Relaxed structures: MgSnP2O8

In MgSnP2O8, a fraction x of the Mg atoms was replaced by Zn. Every composition used one cell of 24 atoms with 2 of these sites, and the atoms and the lattice relaxed.

MgZnSn2P4O16 (C2/m), relaxed in PBEsol (VASP):
{"group": "C2/m", "cell": {"a": 15.168, "b": 5.282, "c": 7.934, "beta": 119.34}, "sites": [["Mg", "2d", 0, 0.5, 0.5], ["O", "4i", 0.0307, 0, 0.7926], ["O", "4i", 0.0342, 0.5, 0.2928], ["O", "4i", 0.2264, 0, 0.9764], ["O", "4i", 0.2284, 0.5, 0.4785], ["O", "8j", 0.1292, 0.2422, 0.6673], ["O", "8j", 0.1339, 0.2598, 0.1678], ["P", "4i", 0.1269, 0, 0.7819], ["P", "4i", 0.1295, 0.5, 0.2815], ["Sn", "4i", 0.249, 0.5, 0.7494], ["Zn", "2a", 0, 0, 0]]}

ZnSnP2O8 (C2/m), relaxed in r2SCAN (VASP):
{"group": "C2/m", "cell": {"a": 7.93, "b": 5.29, "c": 6.65, "beta": 93.38}, "sites": [["O", "4i", 0.2373, 0, 0.0665], ["O", "4i", 0.2474, 0, 0.4508], ["O", "8j", 0.0393, 0.2611, 0.7321], ["P", "4i", 0.1554, 0.5, 0.7414], ["Sn", "2c", 0, 0, 0.5], ["Zn", "2a", 0, 0, 0]]}

ZnSnP2O8 (C2/m), relaxed in PBEsol (VASP):
{"group": "C2/m", "cell": {"a": 7.949, "b": 5.298, "c": 6.676, "beta": 93.53}, "sites": [["O", "4i", 0.2358, 0, 0.0662], ["O", "4i", 0.2482, 0, 0.4536], ["O", "8j", 0.0391, 0.2601, 0.7328], ["P", "4i", 0.1563, 0.5, 0.7406], ["Sn", "2c", 0, 0, 0.5], ["Zn", "2a", 0, 0, 0]]}
